Relaxed structures from a DFT study of these cases:
- HfCl4 adsorbed on a full inhibitor layer of butanethiol (bound by BuSH + OH* → C4H9S* + H2O; 3.0 per nm²) on hydroxylated monoclinic ZrO2(-111), with 4.5 bridging OH per nm²
- the reaction O-H* + HfCl4 → O-HfCl3* + HCl at a full inhibitor layer of butanethiol (bound by BuSH + OH* → C4H9S* + H2O; 3.0 per nm²) on hydroxylated monoclinic ZrO2(-111), with 4.5 bridging OH per nm²
- the reaction [C4H9S]* + HfCl4 → Cl* + [C4H9S]HfCl3 at a full inhibitor layer of butanethiol (bound by BuSH + OH* → C4H9S* + H2O; 3.0 per nm²) on hydroxylated monoclinic ZrO2(-111), with 4.5 bridging OH per nm²
- HfCl4 adsorbed on a full inhibitor layer of butanethiol (bound by BuSH + OH* → C4H9S* + H2O; 3.0 per nm²), less one molecule per cell, on hydroxylated monoclinic ZrO2(-111), with 4.5 bridging OH per nm²
- the reaction O-H* + HfCl4 → O-HfCl3* + HCl at a full inhibitor layer of butanethiol (bound by BuSH + OH* → C4H9S* + H2O; 3.0 per nm²), less one molecule per cell, on hydroxylated monoclinic ZrO2(-111), with 4.5 bridging OH per nm²
- the reaction [C4H9S]* + HfCl4 → Cl* + [C4H9S]HfCl3 at a full inhibitor layer of butanethiol (bound by BuSH + OH* → C4H9S* + H2O; 3.0 per nm²), less one molecule per cell, on hydroxylated monoclinic ZrO2(-111), with 4.5 bridging OH per nm²

They can include metastable forms and reference structures, such as a clean host or a free molecule. Learned potentials proposed many of the starting structures, and made any amorphous part.

A slab (C16H44O74S4Zr36), relaxed in r2SCAN+rVV10 with the first 45 atoms held:
174
Lattice="11.9703 0 0 -4.9808 11.1149 0 0 0 30" pbc="T T F"
H 0.136 2.003 6.001
H 6.455 5.707 6.001
H 0.808 9.414 6
H 7.439 2.711 6.131
H 1.79 6.416 6.131
H -3.862 10.115 6.135
O -0.314 2.757 6.399
O 6.005 6.461 6.4
O 0.357 10.167 6.4
O 7.946 3.331 6.665
O 2.297 7.037 6.664
O -3.355 10.739 6.665
O 10.665 0.424 7.316
O 5.014 4.129 7.315
O -0.636 7.834 7.316
O 4.149 0.677 7.63
O 8.146 0.699 7.563
Zr 9.684 2.355 7.648
O -1.501 4.382 7.631
O 2.496 4.404 7.561
Zr 4.033 6.059 7.648
O -3.155 8.109 7.562
O 4.819 8.087 7.63
Zr -1.617 9.764 7.648
Zr 3.741 2.632 8.046
Zr -1.91 6.337 8.046
Zr 4.411 10.042 8.046
Zr 6.226 0.108 8.101
Zr 0.575 3.813 8.1
Zr 6.894 7.518 8.101
O 1.751 2.014 8.175
O 8.07 5.719 8.178
O 2.42 9.424 8.178
Zr 0.501 0.4 8.405
Zr 6.821 4.106 8.405
Zr 1.17 7.811 8.405
O 5.89 2.14 8.743
O 0.24 5.845 8.743
O 6.559 9.55 8.743
O -0.659 2.231 9.026
O 5.661 5.936 9.027
O 0.01 9.641 9.027
O 8.57 3.07 9.241
O 2.919 6.775 9.241
O -2.731 10.48 9.241
O 3.804 3.006 9.991
O -1.861 6.721 9.978
O 4.461 10.416 9.992
O 6.683 0.191 10.331
O 1.026 3.882 10.304
O 7.346 7.596 10.304
O 0.244 0.317 10.544
O 6.567 4.012 10.542
O 0.91 7.734 10.54
Zr -0.094 5.736 10.842
Zr 6.222 9.437 10.843
Zr 5.559 2.033 10.86
O 4.917 7.869 11.04
O 4.253 0.468 11.057
O -1.402 4.167 11.052
Zr 6.051 6.029 11.135
Zr -0.272 2.329 11.169
Zr 0.394 9.748 11.191
Zr 8.626 3.542 11.266
Zr 2.963 7.246 11.263
Zr -2.684 10.97 11.265
O 9.732 1.719 11.409
O 4.105 5.431 11.424
O -1.559 9.155 11.427
Zr 8.425 0.148 11.598
Zr 2.775 3.865 11.574
Zr -2.876 7.576 11.57
O 1.801 1.877 11.886
O 8.111 5.564 11.882
O 2.46 9.262 11.891
O 1.65 5.692 12.043
O 7.301 1.988 12.128
O -4.004 9.409 12.077
O -1.113 6.651 12.405
O 5.215 10.306 12.45
O 4.569 2.927 12.463
O -0.231 2.737 13.181
O 6.126 6.526 13.154
O 0.477 10.231 13.238
O 8.964 3.647 13.447
O -2.352 11.082 13.444
O 3.308 7.318 13.457
O 8.087 0.016 13.711
O 2.474 3.778 13.673
O -3.212 7.459 13.669
Zr 1.505 1.783 14.046
Zr 7.871 5.467 14.038
Zr 2.222 9.138 14.044
O 0.251 0.18 14.338
Zr 7.748 2.058 14.333
O 6.581 3.895 14.34
Zr 2.056 5.742 14.347
O 0.927 7.576 14.297
Zr -3.544 9.483 14.314
Zr 4.577 3.328 14.413
Zr -1.084 6.998 14.359
Zr 5.253 10.67 14.396
O 0.071 5.168 14.527
Zr 5.085 7.264 14.679
O 5.806 1.502 14.806
O 9.799 1.522 14.79
Zr -1.3 3.598 14.763
O 6.489 8.889 14.755
O -1.479 8.986 14.766
Zr -0.658 11.045 14.77
O 4.151 5.336 14.943
O 3.319 1.811 15.11
O -2.342 5.505 15.122
O 4.013 9.095 15.129
O 0.457 2.724 15.716
O 6.741 6.34 15.728
H 0.989 3.326 16.263
H 7.261 6.925 16.291
S 1.031 9.808 16.363
S 8.824 2.969 16.666
H 0.1 7.237 16.672
S -2.75 10.265 16.659
H 3.082 11.033 16.659
H 0.341 0.652 16.864
S 2.036 5.837 16.885
H -0.354 5.554 17.076
C 2.161 10.949 17.241
H 6.684 0.823 17.287
H 8.569 5.255 17.296
C 0.342 6.368 17.305
H 7.044 4.387 17.473
C 1.068 0.232 17.56
C 8.118 4.331 17.661
H 1.641 1.069 17.967
H -1.465 8.147 18.34
H 6.841 9.715 18.251
H 2.819 9.386 18.56
C 2.471 10.424 18.634
H 10.576 0.708 18.727
H -1.962 6.498 18.676
C 0.162 6.802 18.749
C -4.612 10.585 18.676
C -1.266 7.286 18.988
H 0.874 7.602 18.975
H 3.307 11.006 19.037
C 8.406 4.141 19.144
H 7.919 2.058 19.203
H 0.436 9.971 19.169
H 9.486 4.017 19.29
C 11.336 0.34 19.428
H 0.4 5.965 19.415
H -3.867 10.187 19.373
H 6.589 3.114 19.642
C 1.289 10.514 19.591
H 5.957 0.447 19.667
H 8.126 5.063 19.669
H -0.123 1.232 19.81
C 7.668 2.963 19.764
H 5.179 9.813 20.224
C -1.539 7.658 20.438
H -2.569 7.994 20.574
C 5.696 10.708 20.58
H -0.879 8.464 20.767
H 1.873 8.909 20.929
C 1.626 9.972 20.973
H 9.943 0.215 21.097
H -1.375 6.805 21.102
C 8.004 2.769 21.235
H 6.44 10.39 21.314
H 9.073 2.584 21.367
H 2.49 10.491 21.397
H 7.463 1.923 21.663
H 0.792 10.092 21.667
H 7.75 3.657 21.819

A slab (C16Cl4H44HfO74S4Zr36), relaxed in r2SCAN+rVV10 with the first 45 atoms held:
179
Lattice="11.9703 0 0 -4.9808 11.1149 0 0 0 30" pbc="T T F"
H 0.136 2.003 6.001
H 6.455 5.707 6.001
H 0.808 9.414 6
H 7.439 2.711 6.131
H 1.79 6.416 6.131
H -3.862 10.115 6.135
O -0.314 2.757 6.399
O 6.005 6.461 6.4
O 0.357 10.167 6.4
O 7.946 3.331 6.665
O 2.297 7.037 6.664
O -3.355 10.739 6.665
O 10.665 0.424 7.316
O 5.014 4.129 7.315
O -0.636 7.834 7.316
O 4.149 0.677 7.63
O 8.146 0.699 7.563
Zr 9.684 2.355 7.648
O -1.501 4.382 7.631
O 2.496 4.404 7.561
Zr 4.033 6.059 7.648
O -3.155 8.109 7.562
O 4.819 8.087 7.63
Zr -1.617 9.764 7.648
Zr 3.741 2.632 8.046
Zr -1.91 6.337 8.046
Zr 4.411 10.042 8.046
Zr 6.226 0.108 8.101
Zr 0.575 3.813 8.1
Zr 6.894 7.518 8.101
O 1.751 2.014 8.175
O 8.07 5.719 8.178
O 2.42 9.424 8.178
Zr 0.501 0.4 8.405
Zr 6.821 4.106 8.405
Zr 1.17 7.811 8.405
O 5.89 2.14 8.743
O 0.24 5.845 8.743
O 6.559 9.55 8.743
O -0.659 2.231 9.026
O 5.661 5.936 9.027
O 0.01 9.641 9.027
O 8.57 3.07 9.241
O 2.919 6.775 9.241
O -2.731 10.48 9.241
O 3.8 3.005 9.997
O -1.849 6.729 9.97
O 4.458 10.411 9.986
O 6.68 0.185 10.334
O 1.038 3.892 10.314
O 7.332 7.593 10.302
O 0.247 0.327 10.541
O 6.56 4.016 10.544
O 0.918 7.724 10.546
Zr -0.087 5.733 10.838
Zr 6.221 9.443 10.84
Zr 5.547 2.038 10.875
O -1.405 4.17 11.019
O 4.25 0.461 11.052
O 4.919 7.868 11.083
Zr -0.271 2.341 11.16
Zr 6.046 6.032 11.166
Zr 0.398 9.74 11.189
Zr 8.623 3.55 11.251
Zr 2.971 7.235 11.273
Zr -2.684 10.969 11.261
O 9.737 1.729 11.402
O 4.094 5.43 11.414
O -1.553 9.146 11.428
Zr -2.882 7.578 11.545
Zr 8.425 0.16 11.582
Zr 2.797 3.853 11.6
O 1.803 1.883 11.897
O 8.104 5.579 11.856
O 2.482 9.243 11.902
O 7.308 1.998 12.112
O 1.65 5.689 12.093
O -4.008 9.408 12.051
O -1.138 6.598 12.394
O 5.218 10.34 12.428
O 4.563 2.913 12.484
O -0.212 2.801 13.167
O 6.063 6.426 13.223
O 0.481 10.239 13.211
O 8.964 3.65 13.423
O -2.375 11.052 13.425
O 3.356 7.268 13.552
O -3.211 7.47 13.636
O 8.076 0.035 13.68
O 2.538 3.829 13.72
Zr 1.487 1.776 14.035
Zr 7.873 5.454 14.004
Zr 2.219 9.153 14.036
O 0.891 7.607 14.111
O 0.248 0.177 14.322
Zr 7.737 2.072 14.303
O 6.569 3.866 14.306
Zr 2.012 5.774 14.329
Zr -1.101 7.02 14.324
Zr -3.54 9.479 14.306
Zr 5.235 10.717 14.368
Zr 4.594 3.265 14.501
O 5.787 1.467 14.701
O 0.108 5.223 14.665
O 6.459 8.905 14.663
Zr -0.668 11.031 14.735
O 9.778 1.557 14.756
Zr -1.312 3.614 14.763
Zr 5.146 7.372 14.801
O -1.474 8.986 14.757
O 3.289 1.757 15.074
O -2.321 5.503 15.077
O 4.004 9.18 15.101
O 3.963 5.27 15.41
O 0.414 2.68 15.65
O 6.87 6.325 15.622
S 1.017 9.9 16.342
H 8.022 0.086 16.447
H 0.862 2.99 16.458
H 7.16 6.442 16.529
S 8.896 3.03 16.675
S -2.811 10.183 16.667
S 1.9 6.742 16.821
H 0.57 0.86 16.856
H -0.336 7.464 16.88
C 2.2 11.057 17.13
Cl 5.156 3.196 17.192
H -0.234 5.697 17.208
H 6.683 0.903 17.267
H 8.9 5.319 17.363
C 0.194 6.675 17.439
Cl 4.982 7.379 17.433
Hf 3.712 5.153 17.532
C 1.001 0.154 17.561
H 7.299 4.578 17.592
H 6.24 9.996 17.56
C 8.371 4.435 17.727
Cl 1.897 3.674 18.125
H 1.599 0.719 18.279
H 3.062 9.477 18.304
C 6.874 10.527 18.284
C 2.7 10.501 18.453
H 11.218 0.179 18.745
H -1.586 8.32 18.773
H 3.57 11.096 18.76
H -2.021 6.631 18.934
C 0.099 7.001 18.921
H 7.745 8.651 18.889
H 8.038 2.131 19.215
C 8.678 4.176 19.198
H 0.78 7.824 19.156
H 0.747 10.016 19.213
H 9.751 3.976 19.32
C -1.326 7.395 19.298
C 7.34 9.553 19.362
H 0.434 6.134 19.499
C 1.648 10.539 19.554
H 6.326 0.464 19.722
H 6.8 3.275 19.703
C 7.865 3.039 19.801
H 8.466 5.099 19.753
Cl 4.322 5.355 19.817
H 5.367 8.763 19.815
H -3.795 10.007 19.909
C 6.228 9.186 20.335
H 2.439 8.878 20.708
C -1.504 7.573 20.799
C 2.155 9.925 20.851
H 5.885 10.071 20.878
H -2.52 7.888 21.042
H 6.56 8.451 21.07
H -0.817 8.329 21.185
H 3.04 10.454 21.213
C 8.206 2.787 21.262
H -1.304 6.64 21.332
H 9.261 2.524 21.38
H 1.399 9.963 21.637
H 7.61 1.972 21.676
H 8.016 3.676 21.868

A slab (C12ClH35O74S3Zr36), relaxed in r2SCAN+rVV10 with the first 45 atoms held:
161
Lattice="11.9703 0 0 -4.9808 11.1149 0 0 0 30" pbc="T T F"
H 0.136 2.003 6.001
H 6.455 5.707 6.001
H 0.808 9.414 6
H 7.439 2.711 6.131
H 1.79 6.416 6.131
H -3.862 10.115 6.135
O -0.314 2.757 6.399
O 6.005 6.461 6.4
O 0.357 10.167 6.4
O 7.946 3.331 6.665
O 2.297 7.037 6.664
O -3.355 10.739 6.665
O 10.665 0.424 7.316
O 5.014 4.129 7.315
O -0.636 7.834 7.316
O 4.149 0.677 7.63
O 8.146 0.699 7.563
Zr 9.684 2.355 7.648
O -1.501 4.382 7.631
O 2.496 4.404 7.561
Zr 4.033 6.059 7.648
O -3.155 8.109 7.562
O 4.819 8.087 7.63
Zr -1.617 9.764 7.648
Zr 3.741 2.632 8.046
Zr -1.91 6.337 8.046
Zr 4.411 10.042 8.046
Zr 6.226 0.108 8.101
Zr 0.575 3.813 8.1
Zr 6.894 7.518 8.101
O 1.751 2.014 8.175
O 8.07 5.719 8.178
O 2.42 9.424 8.178
Zr 0.501 0.4 8.405
Zr 6.821 4.106 8.405
Zr 1.17 7.811 8.405
O 5.89 2.14 8.743
O 0.24 5.845 8.743
O 6.559 9.55 8.743
O -0.659 2.231 9.026
O 5.661 5.936 9.027
O 0.01 9.641 9.027
O 8.57 3.07 9.241
O 2.919 6.775 9.241
O -2.731 10.48 9.241
O 3.805 2.987 9.986
O -1.853 6.71 9.988
O 4.456 10.413 9.985
O 6.679 0.192 10.323
O 1.028 3.898 10.31
O 7.344 7.593 10.317
O 0.234 0.313 10.536
O 6.56 4.016 10.547
O 0.916 7.724 10.544
Zr -0.108 5.739 10.835
Zr 6.228 9.445 10.843
Zr 5.567 2.026 10.856
O -1.406 4.171 11.042
O 4.253 0.461 11.064
O 4.922 7.87 11.054
Zr -0.284 2.33 11.168
Zr 6.047 6.034 11.19
Zr 0.392 9.746 11.189
Zr 8.615 3.552 11.269
Zr 2.985 7.267 11.256
Zr -2.686 10.955 11.265
O 9.732 1.732 11.407
O 4.078 5.43 11.417
O -1.554 9.138 11.421
Zr 2.782 3.836 11.544
Zr 8.422 0.16 11.586
Zr -2.878 7.569 11.582
O 1.781 1.853 11.866
O 8.116 5.57 11.876
O 2.458 9.27 11.881
O 7.295 1.998 12.115
O 1.649 5.697 12.089
O -4 9.405 12.069
O -1.071 6.629 12.442
O 5.21 10.337 12.422
O 4.56 2.921 12.451
O -0.23 2.787 13.185
O 6.08 6.431 13.216
O 0.463 10.205 13.237
O -2.358 11.062 13.447
O 8.942 3.647 13.451
O 3.319 7.342 13.467
O 2.428 3.725 13.612
O 8.073 0.046 13.679
O -3.204 7.453 13.655
Zr 1.5 1.756 14.029
Zr 7.848 5.466 14.043
Zr 2.218 9.156 14.04
Zr 2.06 5.722 14.167
O 0.245 0.167 14.314
Zr 7.726 2.063 14.34
Zr -3.568 9.458 14.328
Zr 4.547 3.313 14.402
O 6.552 3.866 14.374
Zr -1.059 7.001 14.391
O 0.97 7.552 14.39
Zr 5.238 10.695 14.371
O 6.444 8.898 14.679
O 5.776 1.475 14.783
O 9.788 1.549 14.789
Zr -1.31 3.597 14.782
O 0.175 5.188 14.791
O -1.473 8.967 14.767
Zr -0.668 11.025 14.778
Zr 5.057 7.321 14.852
O 3.944 5.264 14.954
O 3.292 1.806 15.117
O -2.298 5.486 15.089
O 3.986 9.188 15.085
O 6.847 6.382 15.646
O 0.418 2.631 15.706
H 7.922 0.181 16.423
H 0.903 3.038 16.428
S 1.039 9.817 16.366
H 6.866 6.259 16.598
S 8.805 2.989 16.673
S -2.779 10.198 16.664
H 0.508 0.794 16.881
C 2.166 11.031 17.146
Cl 4.477 7.153 17.275
H 6.579 0.82 17.37
H 6.984 4.384 17.387
H 8.533 5.264 17.356
C 0.988 0.107 17.575
H 6.352 9.794 17.563
C 8.045 4.334 17.654
H 3.337 9.532 18.145
H 1.556 0.696 18.301
C 6.925 10.384 18.291
C 2.818 10.463 18.396
H 8.571 0.061 18.716
H 6.213 11.084 18.75
H 8.078 8.675 18.894
H 7.687 2.027 19.128
C 8.19 4.107 19.153
H 1.078 9.509 19.215
H 6.324 3.086 19.435
H 9.248 3.97 19.399
C 7.475 9.455 19.367
C 1.837 10.229 19.536
H 5.672 8.273 19.579
H 6.283 0.049 19.748
C 7.383 2.925 19.671
H 7.864 5.022 19.665
H -3.81 10.022 20.009
C 6.37 8.831 20.207
H 3.054 8.79 20.602
H 5.799 9.599 20.733
C 2.529 9.728 20.795
H 6.774 8.147 20.956
C 7.553 2.704 21.166
H 3.267 10.452 21.15
H 8.6 2.512 21.414
H 6.969 1.851 21.514
H 1.816 9.556 21.604
H 7.235 3.582 21.734

A molecule (C4Cl3H9HfS), relaxed in r2SCAN+rVV10:
18
C4Cl3H9HfS
C -1.387 0.675 2.479
C -1.239 -0.023 1.134
C 0.222 -0.263 0.769
C 0.362 -0.972 -0.565
S 2.128 -1.245 -1.036
H -0.947 0.078 3.28
H -0.884 1.644 2.473
H -2.435 0.844 2.727
H -1.71 0.58 0.35
H -1.773 -0.979 1.151
H 0.756 0.691 0.726
H 0.711 -0.862 1.543
H -0.178 -0.395 -1.338
H -0.112 -1.955 -0.566
Hf 1.703 0.205 -2.852
Cl 0.117 -0.734 -4.264
Cl 0.962 2.254 -2.045
Cl 3.703 0.459 -3.964

A slab (C12Cl4H36HfO75S3Zr36), relaxed in r2SCAN+rVV10 with the first 45 atoms held:
167
Lattice="11.9703 0 0 -4.9808 11.1149 0 0 0 30" pbc="T T F"
H 0.136 2.003 6.001
H 6.455 5.707 6.001
H 0.808 9.414 6
H 7.439 2.711 6.131
H 1.79 6.416 6.131
H -3.862 10.115 6.135
O -0.314 2.757 6.399
O 6.005 6.461 6.4
O 0.357 10.167 6.4
O 7.946 3.331 6.665
O 2.297 7.037 6.664
O -3.355 10.739 6.665
O 10.665 0.424 7.316
O 5.014 4.129 7.315
O -0.636 7.834 7.316
O 4.149 0.677 7.63
O 8.146 0.699 7.563
Zr 9.684 2.355 7.648
O -1.501 4.382 7.631
O 2.496 4.404 7.561
Zr 4.033 6.059 7.648
O -3.155 8.109 7.562
O 4.819 8.087 7.63
Zr -1.617 9.764 7.648
Zr 3.741 2.632 8.046
Zr -1.91 6.337 8.046
Zr 4.411 10.042 8.046
Zr 6.226 0.108 8.101
Zr 0.575 3.813 8.1
Zr 6.894 7.518 8.101
O 1.751 2.014 8.175
O 8.07 5.719 8.178
O 2.42 9.424 8.178
Zr 0.501 0.4 8.405
Zr 6.821 4.106 8.405
Zr 1.17 7.811 8.405
O 5.89 2.14 8.743
O 0.24 5.845 8.743
O 6.559 9.55 8.743
O -0.659 2.231 9.026
O 5.661 5.936 9.027
O 0.01 9.641 9.027
O 8.57 3.07 9.241
O 2.919 6.775 9.241
O -2.731 10.48 9.241
O 3.802 3.016 9.998
O -1.845 6.732 9.967
O 4.462 10.416 9.986
O 6.682 0.187 10.329
O 1.042 3.893 10.315
O 7.334 7.6 10.304
O 0.251 0.328 10.543
O 6.556 4.017 10.542
O 0.919 7.721 10.549
Zr -0.085 5.726 10.834
Zr 6.22 9.449 10.841
Zr 5.546 2.039 10.876
O 4.246 0.464 11.025
O -1.407 4.166 10.999
O 4.916 7.873 11.065
Zr -0.273 2.342 11.161
Zr 8.622 3.551 11.249
Zr 6.04 6.035 11.161
Zr 0.401 9.739 11.184
Zr 2.969 7.251 11.282
Zr -2.674 10.974 11.259
O 9.74 1.73 11.411
O 4.093 5.437 11.427
O -1.55 9.141 11.433
Zr -2.881 7.572 11.538
Zr 8.421 0.159 11.584
Zr 2.802 3.853 11.606
O 1.806 1.885 11.899
O 8.095 5.578 11.851
O 2.476 9.256 11.91
O 7.303 2.001 12.108
O 1.652 5.681 12.098
O -3.999 9.413 12.064
O -1.163 6.552 12.39
O 5.215 10.329 12.43
O 4.559 2.911 12.497
O -0.196 2.845 13.16
O 6.063 6.455 13.214
O 0.479 10.284 13.181
O 8.956 3.655 13.418
O -2.328 11.065 13.425
O 3.356 7.301 13.538
O -3.217 7.467 13.63
O 8.079 0.048 13.676
O 2.544 3.842 13.74
Zr 1.502 1.782 14.037
Zr 7.872 5.461 14
O 0.868 7.604 13.989
Zr 2.187 9.187 14.064
O 0.269 0.181 14.249
Zr 7.727 2.078 14.301
O 6.556 3.89 14.317
Zr 2.006 5.809 14.298
Zr -1.099 7.01 14.31
Zr -3.527 9.485 14.267
Zr 5.242 10.726 14.37
Zr 4.587 3.273 14.517
O 5.777 1.508 14.729
O 9.792 1.565 14.725
O 0.131 5.232 14.744
O 6.487 8.926 14.692
O -1.478 8.971 14.714
Zr -1.315 3.603 14.758
Zr 5.146 7.397 14.785
Zr -0.639 11.012 14.753
O 3.293 1.755 15.093
O -2.324 5.494 15.076
O 4.011 9.197 15.09
O 3.927 5.366 15.41
O 6.86 6.341 15.615
O 0.371 2.601 15.662
O 1.066 10.038 15.694
H 0.826 3.028 16.41
H 7.19 6.526 16.497
S 8.848 2.977 16.634
H 1.226 9.754 16.6
S -2.596 10.217 16.634
H 11.487 0.117 16.685
S 1.929 7.11 16.738
H -0.368 7.719 16.712
H -0.153 5.991 17.179
Cl 5.015 3.328 17.272
H 7.278 4.66 17.318
C 0.204 7.01 17.333
H 1.571 1.243 17.402
H 8.959 5.188 17.528
Hf 3.636 5.357 17.511
Cl 5.027 7.468 17.457
C 1.395 0.21 17.697
C 8.262 4.357 17.673
C 6.905 10.972 17.678
H 9.153 0.171 17.794
H 6.785 9.891 17.803
Cl 1.678 4.025 17.979
H -0.124 9.538 18.371
H 11.075 1.667 18.51
H 1.795 0.089 18.708
C 11.064 0.594 18.728
C 9.629 0.084 18.775
C 0.071 7.444 18.785
H 1.525 9.03 18.777
C 0.467 8.894 19.035
C 8.176 3.965 19.138
H -0.98 7.304 19.068
H 4.618 10.148 19.073
H 7.428 3.172 19.25
H 0.662 6.773 19.416
H 9.022 0.659 19.477
H 9.132 3.545 19.47
H 6.904 5.639 19.59
H 11.535 0.465 19.709
Cl 4.018 5.551 19.85
C 7.795 5.159 20.008
H 8.598 5.905 19.968
C 0.243 9.317 20.48
H 0.528 10.358 20.637
H -0.808 9.212 20.758
H 0.832 8.701 21.163
H 6.691 4.056 21.503
C 7.52 4.765 21.452
H 8.395 4.292 21.906
H 7.252 5.631 22.058

A slab (C12Cl4H36HfO75S3Zr36), relaxed in r2SCAN+rVV10 with the first 45 atoms held:
167
Lattice="11.9703 0 0 -4.9808 11.1149 0 0 0 30" pbc="T T F"
H 0.136 2.003 6.001
H 6.455 5.707 6.001
H 0.808 9.414 6
H 7.439 2.711 6.131
H 1.79 6.416 6.131
H -3.862 10.115 6.135
O -0.314 2.757 6.399
O 6.005 6.461 6.4
O 0.357 10.167 6.4
O 7.946 3.331 6.665
O 2.297 7.037 6.664
O -3.355 10.739 6.665
O 10.665 0.424 7.316
O 5.014 4.129 7.315
O -0.636 7.834 7.316
O 4.149 0.677 7.63
O 8.146 0.699 7.563
Zr 9.684 2.355 7.648
O -1.501 4.382 7.631
O 2.496 4.404 7.561
Zr 4.033 6.059 7.648
O -3.155 8.109 7.562
O 4.819 8.087 7.63
Zr -1.617 9.764 7.648
Zr 3.741 2.632 8.046
Zr -1.91 6.337 8.046
Zr 4.411 10.042 8.046
Zr 6.226 0.108 8.101
Zr 0.575 3.813 8.1
Zr 6.894 7.518 8.101
O 1.751 2.014 8.175
O 8.07 5.719 8.178
O 2.42 9.424 8.178
Zr 0.501 0.4 8.405
Zr 6.821 4.106 8.405
Zr 1.17 7.811 8.405
O 5.89 2.14 8.743
O 0.24 5.845 8.743
O 6.559 9.55 8.743
O -0.659 2.231 9.026
O 5.661 5.936 9.027
O 0.01 9.641 9.027
O 8.57 3.07 9.241
O 2.919 6.775 9.241
O -2.731 10.48 9.241
O 3.801 3.015 9.997
O -1.848 6.727 9.969
O 4.462 10.412 9.987
O 6.682 0.187 10.328
O 1.041 3.892 10.316
O 7.334 7.6 10.305
O 0.25 0.326 10.542
O 6.556 4.016 10.542
O 0.918 7.72 10.548
Zr -0.085 5.727 10.834
Zr 6.222 9.448 10.841
Zr 5.544 2.038 10.875
O 4.244 0.464 11.024
O -1.405 4.166 11.012
O 4.917 7.873 11.072
Zr -0.272 2.34 11.162
Zr 6.042 6.034 11.163
Zr 0.399 9.739 11.179
Zr 8.621 3.55 11.251
Zr 2.969 7.247 11.281
Zr -2.676 10.97 11.26
O 9.737 1.73 11.403
O 4.094 5.435 11.426
O -1.554 9.14 11.426
Zr -2.883 7.573 11.543
Zr 8.421 0.161 11.581
Zr 2.801 3.851 11.607
O 1.804 1.882 11.902
O 8.095 5.577 11.855
O 2.477 9.253 11.907
O 7.303 2.001 12.107
O 1.652 5.683 12.1
O -4.003 9.412 12.069
O -1.156 6.567 12.387
O 5.227 10.343 12.432
O 4.555 2.907 12.491
O -0.209 2.808 13.168
O 6.066 6.455 13.217
O 0.476 10.278 13.173
O 8.954 3.65 13.422
O -2.342 11.057 13.429
O 3.353 7.293 13.545
O -3.22 7.461 13.635
O 8.078 0.05 13.668
O 2.54 3.835 13.736
Zr 1.501 1.776 14.042
Zr 7.865 5.454 14.007
O 0.878 7.601 14.028
Zr 2.184 9.191 14.053
O 0.272 0.174 14.338
Zr 7.724 2.076 14.302
O 6.553 3.877 14.296
Zr 2.007 5.803 14.309
Zr -1.098 7.002 14.309
Zr -3.524 9.479 14.285
Zr 5.239 10.725 14.37
Zr 4.584 3.263 14.514
O 5.778 1.493 14.717
O 9.78 1.56 14.746
O 0.125 5.222 14.713
O 6.479 8.919 14.696
O -1.469 8.963 14.704
Zr -1.317 3.598 14.765
Zr 5.141 7.395 14.785
Zr -0.639 11.001 14.755
O 3.294 1.747 15.088
O -2.323 5.49 15.071
O 4.002 9.199 15.084
O 3.913 5.343 15.415
O 6.833 6.31 15.625
O 0.394 2.64 15.66
O 1.068 10.032 15.699
H 0.849 3.019 16.433
H 1.13 9.579 16.548
H 7.08 6.358 16.551
S -2.573 10.201 16.631
S 8.871 3.007 16.665
S 1.858 7.026 16.833
H -0.483 7.471 16.809
H 0.84 0.874 17.006
H -0.152 5.739 17.147
Cl 5.063 3.304 17.223
H 8.754 5.331 17.219
C 0.133 6.762 17.389
Cl 4.965 7.483 17.431
Hf 3.656 5.313 17.514
C 1.391 0.201 17.661
C 8.373 4.427 17.701
H 7.284 4.464 17.735
H 6.766 9.912 17.909
Cl 1.767 3.912 18.043
H 2.075 0.8 18.266
C -4.555 10.531 18.541
H -0.5 9.153 18.602
C -0.064 7.068 18.864
H 11.742 0.139 19.044
H 1.18 8.817 19.032
C 8.939 4.319 19.109
H 10.035 4.304 19.064
H -1.093 6.778 19.113
H -3.238 8.921 19.082
C 0.142 8.53 19.238
H 0.594 6.423 19.455
H 8.7 6.428 19.494
H 8.635 3.368 19.558
C -3.878 9.654 19.587
Cl 4.224 5.459 19.817
H 6.44 8.28 19.905
C 8.466 5.475 19.987
H 7.375 5.443 20.07
H -3.209 10.277 20.193
C 7.091 8.939 20.484
C -0.181 8.788 20.703
H -1.216 8.514 20.925
H 6.454 9.655 21.007
H -0.052 9.839 20.962
H 7.592 8.329 21.237
H -1.785 5.516 21.311
C 9.096 5.445 21.372
H 0.467 8.198 21.356
H 8.856 4.512 21.887
H 8.741 6.267 21.994
